Relaxed structures from a DFT study of these cases:
- the reaction Ru(tmm)(CO)3 → Ru(tmm)(CO)2* + CO (Ru(tmm)(CO)3 = tricarbonyl(trimethylenemethane)ruthenium) on β-Si3N4(0001) with 6.0 OH and 6.0 NH per nm²
- the reaction O-H* + Ru(tmm)(CO)3 → O-Ru(CO)3(tmm·H)* (Ru(tmm)(CO)3 = tricarbonyl(trimethylenemethane)ruthenium) on β-Si3N4(0001) with 6.0 OH and 6.0 NH per nm²
- tricarbonyl(trimethylenemethane)ruthenium adsorbed on β-Si3N4(0001) with 6.0 OH and 6.0 NH per nm²

They can include metastable forms and reference structures, such as a clean host or a free molecule. Learned potentials proposed many of the starting structures, and made any amorphous part.

A slab (C7H42N60O12RuSi45), relaxed in r2SCAN+rVV10 with the first 60 atoms held:
167
Lattice="13.1581 0 0 -6.5791 11.3953 0 0 0 30" pbc="T T F"
H 10.907 0.976 6
H 6.859 1.361 6
H 1.971 1.461 6
H 4.328 4.775 6
H 0.28 5.159 6
H 8.55 5.26 6
H -2.251 8.573 6
H 6.859 8.958 6
H 1.971 9.058 6
H 4.546 1.866 6.36
H -0.657 2.727 6.36
H 9.268 3.005 6.359
H -2.033 5.664 6.36
H 5.922 6.525 6.36
H 2.69 6.803 6.359
H 4.546 9.463 6.36
H -0.657 10.323 6.36
H -3.89 10.602 6.359
N 8.772 0 7.197
Si 10.487 0.212 7.197
Si 7.731 1.378 7.197
Si 1.52 2.207 7.197
N -0.203 2.392 7.197
N 4.609 2.426 7.197
N 8.752 2.779 7.197
N 2.193 3.798 7.197
Si 3.908 4.011 7.197
Si 1.152 5.177 7.197
Si 8.099 6.006 7.197
N -1.97 6.225 7.197
N 6.376 6.19 7.197
N 2.173 6.577 7.197
N -4.386 7.597 7.197
Si -2.672 7.809 7.197
Si 7.731 8.975 7.197
Si 1.52 9.804 7.197
N -0.203 9.989 7.197
N 4.609 10.023 7.197
N -4.406 10.375 7.197
N 4.386 0 8.649
N 10.985 1.02 8.649
N 1.97 1.372 8.649
N 6.782 1.406 8.649
Si 5.059 1.591 8.649
Si -1.152 2.42 8.649
Si 9.251 3.586 8.649
N -2.193 3.798 8.649
N 4.406 4.818 8.649
N 0.203 5.205 8.649
N 8.549 5.171 8.649
Si -1.52 5.39 8.649
Si 5.427 6.218 8.649
Si 2.672 7.384 8.649
N 4.386 7.597 8.649
N -2.173 8.617 8.649
N 1.97 8.969 8.649
N 6.782 9.003 8.649
Si 5.059 9.188 8.649
Si -1.152 10.017 8.649
Si -3.908 11.183 8.649
N 8.772 -0.001 10.12
Si 10.492 0.198 10.098
Si 7.74 1.391 10.098
Si 1.505 2.211 10.098
N -0.222 2.396 10.102
N 4.613 2.409 10.098
N 8.767 2.791 10.1
N 2.193 3.8 10.116
Si 3.913 3.998 10.098
Si 1.161 5.19 10.098
Si 8.083 6.007 10.099
N -1.966 6.205 10.101
N 6.358 6.195 10.101
N 2.186 6.591 10.101
N -4.386 7.596 10.12
Si -2.666 7.794 10.099
Si 7.74 8.987 10.097
Si 1.504 9.805 10.099
N -0.222 9.994 10.1
N 4.613 10.005 10.1
N -4.395 10.389 10.099
N 1.945 1.379 11.548
N 6.798 1.429 11.547
N 4.417 4.792 11.55
N -2.162 8.588 11.55
N 6.799 9.021 11.547
N 10.994 0.992 11.551
Si 5.077 1.584 11.558
Si -1.163 2.401 11.568
Si 9.245 3.604 11.565
N 0.221 5.229 11.55
N 8.521 5.174 11.551
Si -1.499 5.385 11.565
Si 5.414 6.203 11.566
Si 2.665 7.403 11.566
N 1.939 8.973 11.552
Si 5.08 9.183 11.563
Si -1.17 10.002 11.561
Si -3.918 11.203 11.564
N 4.383 0 11.656
N -2.191 3.796 11.667
N 4.385 7.597 11.661
Si 10.463 0.219 13.014
Si 7.726 1.361 13.016
Si 1.54 2.218 13.015
N -0.165 2.404 12.977
N 4.564 2.437 12.963
N 8.756 2.733 12.969
Si 3.892 4.014 13.014
Si 1.156 5.16 13.016
Si 8.112 6.015 13.019
N -2.011 6.242 12.971
N 6.409 6.217 12.972
N 2.182 6.536 12.976
Si -2.688 7.82 13.019
Si 7.737 8.954 13.01
Si 1.524 9.817 13.015
N -0.176 10.022 12.968
N 4.566 10.039 12.973
N -4.407 10.329 12.957
N 8.766 -0.001 13.143
N 2.193 3.8 13.128
N -4.385 7.593 13.146
H 4.101 1.816 13.626
H 9.525 2.641 13.634
H -0.471 3.114 13.643
H -2.478 5.621 13.632
H 2.95 6.449 13.643
H 6.092 6.916 13.645
H 4.095 9.412 13.625
H -0.481 10.736 13.63
H -3.672 10.297 13.661
H 6.011 1.964 14.228
H 8.443 4.234 14.248
H -0.555 5.754 14.242
H 1.88 8.035 14.24
H -1.313 8.997 14.248
H 6.018 9.549 14.202
O 10.908 1.089 14.324
O 6.74 1.327 14.314
O 2.096 1.431 14.332
H 11.834 1.377 14.274
O 4.338 4.853 14.333
O 0.174 5.117 14.32
H 5.242 5.198 14.283
O 8.635 5.183 14.323
O -2.228 8.681 14.326
O 6.755 8.924 14.311
O 2.033 8.99 14.326
H 1.767 0.531 14.439
O 4.361 7.532 15.501
O 0.059 0.091 16.145
C 4.405 8.403 16.248
C 5.818 10.858 16.644
O 2.045 11.391 16.558
C 2.965 10.798 16.882
Ru 4.488 9.813 17.521
H 5.887 7.719 18.861
C 5.843 8.794 18.984
H 3.427 7.66 19.069
H 6.793 9.296 19.12
C 3.44 8.737 19.186
H 2.504 9.195 19.481
C 4.666 9.377 19.548
C 4.629 10.807 19.527
H 5.55 11.355 19.679
H 3.719 11.309 19.83

A slab (C7H42N60O12RuSi45), relaxed in r2SCAN+rVV10 with the first 60 atoms held:
167
Lattice="13.1581 0 0 -6.5791 11.3953 0 0 0 30" pbc="T T F"
H 10.907 0.976 6
H 6.859 1.361 6
H 1.971 1.461 6
H 4.328 4.775 6
H 0.28 5.159 6
H 8.55 5.26 6
H -2.251 8.573 6
H 6.859 8.958 6
H 1.971 9.058 6
H 4.546 1.866 6.36
H -0.657 2.727 6.36
H 9.268 3.005 6.359
H -2.033 5.664 6.36
H 5.922 6.525 6.36
H 2.69 6.803 6.359
H 4.546 9.463 6.36
H -0.657 10.323 6.36
H -3.89 10.602 6.359
N 8.772 0 7.197
Si 10.487 0.212 7.197
Si 7.731 1.378 7.197
Si 1.52 2.207 7.197
N -0.203 2.392 7.197
N 4.609 2.426 7.197
N 8.752 2.779 7.197
N 2.193 3.798 7.197
Si 3.908 4.011 7.197
Si 1.152 5.177 7.197
Si 8.099 6.006 7.197
N -1.97 6.225 7.197
N 6.376 6.19 7.197
N 2.173 6.577 7.197
N -4.386 7.597 7.197
Si -2.672 7.809 7.197
Si 7.731 8.975 7.197
Si 1.52 9.804 7.197
N -0.203 9.989 7.197
N 4.609 10.023 7.197
N -4.406 10.375 7.197
N 4.386 0 8.649
N 10.985 1.02 8.649
N 1.97 1.372 8.649
N 6.782 1.406 8.649
Si 5.059 1.591 8.649
Si -1.152 2.42 8.649
Si 9.251 3.586 8.649
N -2.193 3.798 8.649
N 4.406 4.818 8.649
N 0.203 5.205 8.649
N 8.549 5.171 8.649
Si -1.52 5.39 8.649
Si 5.427 6.218 8.649
Si 2.672 7.384 8.649
N 4.386 7.597 8.649
N -2.173 8.617 8.649
N 1.97 8.969 8.649
N 6.782 9.003 8.649
Si 5.059 9.188 8.649
Si -1.152 10.017 8.649
Si -3.908 11.183 8.649
N 8.771 0.001 10.123
Si 10.493 0.197 10.097
Si 7.738 1.392 10.099
Si 1.513 2.21 10.119
N -0.216 2.391 10.102
N 4.612 2.412 10.095
N 8.764 2.791 10.099
N 2.194 3.804 10.119
Si 3.913 3.998 10.093
Si 1.161 5.19 10.093
Si 8.085 6.008 10.097
N -1.972 6.206 10.094
N 6.36 6.194 10.096
N 2.183 6.592 10.1
N -4.385 7.597 10.118
Si -2.667 7.797 10.1
Si 7.735 8.985 10.1
Si 1.5 9.808 10.098
N -0.224 9.995 10.102
N 4.612 10.003 10.099
N -4.401 10.392 10.107
N 11 0.986 11.55
N 6.795 1.436 11.55
N 4.424 4.795 11.54
N 0.212 5.233 11.537
N 8.52 5.173 11.55
Si -1.512 5.376 11.549
N 6.79 8.975 11.544
N 4.379 0.005 11.645
N 1.961 1.407 11.59
Si 5.07 1.584 11.555
Si -1.155 2.395 11.567
Si 9.245 3.602 11.562
Si 5.416 6.209 11.556
Si 2.658 7.409 11.561
N -2.168 8.592 11.554
N 1.934 8.976 11.552
Si 5.079 9.173 11.557
Si -1.179 10.007 11.562
Si -3.93 11.215 11.574
N 10.967 3.785 11.654
N 4.377 7.592 11.659
N -2.043 6.219 12.945
N -4.471 10.371 12.945
Si 10.463 0.207 13.008
Si 7.726 1.365 13.017
N -0.169 2.428 12.989
N 4.553 2.436 12.966
N 8.764 2.732 12.971
Si 3.893 4.024 12.998
Si 1.142 5.173 12.997
Si 8.119 6.027 13.013
N 6.412 6.227 12.967
N 2.166 6.549 12.973
Si -2.685 7.817 13.025
Si 7.732 8.978 13.017
Si 1.523 9.817 13.018
N -0.179 10.024 12.969
N 4.553 10.024 12.961
Si 1.548 2.212 13.098
N 2.193 3.83 13.142
N 8.762 0.001 13.153
N -4.386 7.611 13.152
H 4.021 1.824 13.59
H 9.539 2.629 13.626
H -0.482 3.183 13.6
H -2.515 5.599 13.603
H 2.94 6.447 13.629
H 6.112 6.954 13.617
H 4.095 9.4 13.624
H -0.491 10.732 13.632
H -4.396 10.945 13.785
H 11.848 1.424 14.136
H 5.968 1.962 14.139
H 5.323 5.204 14.144
H 8.452 4.236 14.223
H -0.616 5.747 14.166
H 1.855 8.036 14.243
H -1.228 8.935 14.181
H 6.028 9.587 14.237
O 10.953 1.07 14.299
O 6.72 1.359 14.306
O 4.417 4.873 14.29
O 0.132 5.131 14.285
O 8.63 5.187 14.317
O -2.111 8.562 14.346
O 2.035 8.986 14.327
O 6.759 8.954 14.333
O 2.068 1.455 14.421
H 4.225 0.096 14.969
H -3.526 10.24 15.449
C -2.794 10.954 15.808
C 2.218 4.083 16.064
C -0.07 2.466 16.237
O 2.396 5.201 16.179
O -1.173 2.742 16.317
H -1.995 10.371 16.277
Ru 1.828 2.224 16.419
H 4.787 1.904 16.536
C 3.244 0.459 16.86
H -5.137 10.713 17.022
C 3.915 1.669 17.137
C 1.983 0.168 17.423
H 3.939 2.08 18.139
C 1.599 2.792 18.168
H 1.764 0.4 18.458
O 1.444 3.154 19.242

A slab (H36N60O9Si45), relaxed in r2SCAN+rVV10 with the first 60 atoms held:
150
Lattice="13.1581 0 0 -6.5791 11.3953 0 0 0 30" pbc="T T F"
H 10.907 0.976 6
H 6.859 1.361 6
H 1.971 1.461 6
H 4.328 4.775 6
H 0.28 5.159 6
H 8.55 5.26 6
H -2.251 8.573 6
H 6.859 8.958 6
H 1.971 9.058 6
H 4.546 1.866 6.36
H -0.657 2.727 6.36
H 9.268 3.005 6.359
H -2.033 5.664 6.36
H 5.922 6.525 6.36
H 2.69 6.803 6.359
H 4.546 9.463 6.36
H -0.657 10.323 6.36
H -3.89 10.602 6.359
N 8.772 0 7.197
Si 10.487 0.212 7.197
Si 7.731 1.378 7.197
Si 1.52 2.207 7.197
N -0.203 2.392 7.197
N 4.609 2.426 7.197
N 8.752 2.779 7.197
N 2.193 3.798 7.197
Si 3.908 4.011 7.197
Si 1.152 5.177 7.197
Si 8.099 6.006 7.197
N -1.97 6.225 7.197
N 6.376 6.19 7.197
N 2.173 6.577 7.197
N -4.386 7.597 7.197
Si -2.672 7.809 7.197
Si 7.731 8.975 7.197
Si 1.52 9.804 7.197
N -0.203 9.989 7.197
N 4.609 10.023 7.197
N -4.406 10.375 7.197
N 4.386 0 8.649
N 10.985 1.02 8.649
N 1.97 1.372 8.649
N 6.782 1.406 8.649
Si 5.059 1.591 8.649
Si -1.152 2.42 8.649
Si 9.251 3.586 8.649
N -2.193 3.798 8.649
N 4.406 4.818 8.649
N 0.203 5.205 8.649
N 8.549 5.171 8.649
Si -1.52 5.39 8.649
Si 5.427 6.218 8.649
Si 2.672 7.384 8.649
N 4.386 7.597 8.649
N -2.173 8.617 8.649
N 1.97 8.969 8.649
N 6.782 9.003 8.649
Si 5.059 9.188 8.649
Si -1.152 10.017 8.649
Si -3.908 11.183 8.649
Si 10.493 0.2 10.101
Si 7.738 1.385 10.097
Si 1.501 2.21 10.098
N -0.224 2.399 10.102
N 4.613 2.408 10.1
N 8.759 2.792 10.101
N 2.193 3.798 10.12
Si 3.913 3.996 10.098
Si 1.162 5.189 10.097
Si 8.088 6.01 10.099
N -1.966 6.211 10.097
N 6.361 6.193 10.102
N 2.189 6.588 10.099
N -4.387 7.601 10.121
Si -2.666 7.798 10.096
Si 7.738 8.991 10.098
Si 1.505 9.806 10.098
N -0.221 9.99 10.099
N 4.613 10.006 10.099
N -4.395 10.39 10.101
N 2.195 11.393 10.116
N 6.793 1.392 11.54
N 4.417 4.793 11.549
N 0.221 5.229 11.548
N -2.166 8.596 11.547
N 1.941 8.969 11.548
N 6.796 9.028 11.549
N 10.992 0.997 11.552
N 1.94 1.379 11.55
Si 5.081 1.584 11.561
Si -1.172 2.407 11.567
Si 9.238 3.598 11.568
N 8.539 5.187 11.557
Si -1.5 5.385 11.557
Si 5.414 6.202 11.563
Si 2.666 7.402 11.563
Si 5.073 9.189 11.565
Si -1.164 10.005 11.563
Si -3.916 11.206 11.563
N -2.196 3.804 11.659
N 4.388 7.597 11.665
N -2.197 11.394 11.664
N 8.709 2.732 12.931
Si 10.46 0.237 13.027
Si 7.726 1.355 13.012
Si 1.534 2.22 13.017
N -0.168 2.422 12.968
N 4.568 2.445 12.963
Si 3.891 4.017 13.015
Si 1.152 5.157 13.015
Si 8.117 6.022 13.004
N 6.415 6.22 12.974
N -2.01 6.25 12.961
N 2.181 6.53 12.968
Si -2.69 7.826 13.009
Si 7.725 8.968 13.013
Si 1.535 9.809 13.017
N -0.172 10.005 12.974
N 4.561 10.047 12.966
N -4.406 10.339 12.972
N 2.193 3.8 13.146
N -4.39 7.609 13.148
N 2.186 11.388 13.141
H 4.126 1.823 13.638
H -0.488 3.114 13.645
H -2.461 5.614 13.616
H 2.951 6.437 13.63
H 6.109 6.949 13.619
H 4.095 9.428 13.629
H -3.636 10.248 13.635
H -0.469 10.728 13.631
H 9.16 3.005 13.795
H 5.274 5.191 14.228
H -0.547 5.778 14.238
H 1.869 8.027 14.243
H -1.321 9 14.247
H 6.012 9.551 14.246
H 1.86 0.446 14.255
O 10.934 1.06 14.348
O 6.753 1.303 14.324
O 2.056 1.393 14.324
H 11.851 1.365 14.283
H 6.06 1.979 14.29
O 4.356 4.887 14.317
O 0.171 5.13 14.319
O 8.661 5.158 14.3
O -2.235 8.68 14.324
O 6.746 8.918 14.32
O 2.058 8.976 14.32
H 8.668 5.654 15.125

A slab (C6H42N60O11RuSi45), relaxed in r2SCAN+rVV10 with the first 60 atoms held:
165
Lattice="13.1581 0 0 -6.5791 11.3953 0 0 0 30" pbc="T T F"
H 10.907 0.976 6
H 6.859 1.361 6
H 1.971 1.461 6
H 4.328 4.775 6
H 0.28 5.159 6
H 8.55 5.26 6
H -2.251 8.573 6
H 6.859 8.958 6
H 1.971 9.058 6
H 4.546 1.866 6.36
H -0.657 2.727 6.36
H 9.268 3.005 6.359
H -2.033 5.664 6.36
H 5.922 6.525 6.36
H 2.69 6.803 6.359
H 4.546 9.463 6.36
H -0.657 10.323 6.36
H -3.89 10.602 6.359
N 8.772 0 7.197
Si 10.487 0.212 7.197
Si 7.731 1.378 7.197
Si 1.52 2.207 7.197
N -0.203 2.392 7.197
N 4.609 2.426 7.197
N 8.752 2.779 7.197
N 2.193 3.798 7.197
Si 3.908 4.011 7.197
Si 1.152 5.177 7.197
Si 8.099 6.006 7.197
N -1.97 6.225 7.197
N 6.376 6.19 7.197
N 2.173 6.577 7.197
N -4.386 7.597 7.197
Si -2.672 7.809 7.197
Si 7.731 8.975 7.197
Si 1.52 9.804 7.197
N -0.203 9.989 7.197
N 4.609 10.023 7.197
N -4.406 10.375 7.197
N 4.386 0 8.649
N 10.985 1.02 8.649
N 1.97 1.372 8.649
N 6.782 1.406 8.649
Si 5.059 1.591 8.649
Si -1.152 2.42 8.649
Si 9.251 3.586 8.649
N -2.193 3.798 8.649
N 4.406 4.818 8.649
N 0.203 5.205 8.649
N 8.549 5.171 8.649
Si -1.52 5.39 8.649
Si 5.427 6.218 8.649
Si 2.672 7.384 8.649
N 4.386 7.597 8.649
N -2.173 8.617 8.649
N 1.97 8.969 8.649
N 6.782 9.003 8.649
Si 5.059 9.188 8.649
Si -1.152 10.017 8.649
Si -3.908 11.183 8.649
Si 10.494 0.199 10.102
Si 7.738 1.384 10.097
Si 1.503 2.213 10.099
N -0.224 2.396 10.105
N 4.613 2.411 10.098
N 8.759 2.79 10.1
N 2.192 3.801 10.114
Si 3.913 3.998 10.097
Si 1.161 5.19 10.097
Si 8.088 6.009 10.101
N -1.967 6.208 10.097
N 6.362 6.194 10.101
N 2.188 6.589 10.1
N -4.384 7.6 10.122
Si -2.665 7.794 10.091
Si 7.738 8.989 10.099
Si 1.505 9.805 10.099
N -0.222 9.994 10.099
N 4.614 10.005 10.1
N -4.399 10.393 10.102
N 2.195 11.392 10.117
N 6.788 1.383 11.538
N 4.419 4.796 11.545
N 0.218 5.234 11.548
N -2.159 8.594 11.54
N 6.797 9.012 11.549
N 10.99 0.992 11.555
N 1.946 1.39 11.554
Si 5.076 1.587 11.56
Si -1.169 2.399 11.574
Si 9.239 3.596 11.567
N 8.542 5.185 11.555
Si -1.502 5.38 11.557
Si 5.418 6.204 11.564
Si 2.668 7.402 11.563
N 1.929 8.964 11.552
Si 5.076 9.187 11.567
Si -1.174 10.017 11.552
Si -3.93 11.21 11.568
N 4.372 0.004 11.661
N -2.193 3.797 11.66
N 4.388 7.596 11.665
N 8.712 2.722 12.923
Si 10.452 0.231 13.029
Si 7.724 1.354 13.008
Si 1.537 2.224 13.022
N -0.168 2.406 12.984
N 4.571 2.45 12.963
Si 3.89 4.022 13.009
Si 1.151 5.164 13.012
Si 8.118 6.006 13.015
N -2.021 6.241 12.96
N 6.417 6.217 12.976
N 2.183 6.537 12.974
Si -2.701 7.813 12.983
Si 7.724 8.963 13.017
Si 1.526 9.804 13.019
N -0.192 10.017 12.983
N 4.557 10.045 12.964
N -4.433 10.337 12.953
N 2.192 3.81 13.117
N 2.175 11.38 13.143
N -4.388 7.601 13.16
H 4.133 1.829 13.643
H -2.483 5.611 13.614
H 2.96 6.427 13.626
H 6.112 6.942 13.626
H 4.12 9.422 13.642
H -0.455 10.795 13.594
H -0.485 3.108 13.652
H -3.777 10.421 13.723
H 9.12 3.034 13.796
H -1.246 9.104 14.006
H 5.263 5.19 14.246
H 1.872 8.003 14.204
O -2.123 8.699 14.248
O 6.748 1.3 14.319
H 11.832 1.368 14.284
O 2.121 1.482 14.349
H 6.053 1.975 14.283
O 4.342 4.892 14.315
O 0.173 5.129 14.32
O 8.668 5.117 14.275
H -0.551 5.771 14.254
O 6.751 8.89 14.328
O 2.016 8.959 14.325
H 6.048 9.556 14.309
O 10.921 1.05 14.353
H 1.7 0.7 14.721
H 8.586 5.519 15.153
H -0.097 10.216 16.072
H 0.016 7.748 16.272
C -3.995 10.12 16.341
Ru -2.62 8.851 16.418
O -4.86 10.888 16.398
C -3.799 7.418 16.563
O 8.626 6.534 16.736
C -0.859 10.213 16.844
C -0.727 7.801 17.061
H -1.13 11.182 17.246
H -0.885 6.896 17.633
C -0.983 9.062 17.673
C -2.159 9.07 18.512
H -2.477 10.011 18.944
H -2.371 8.191 19.109
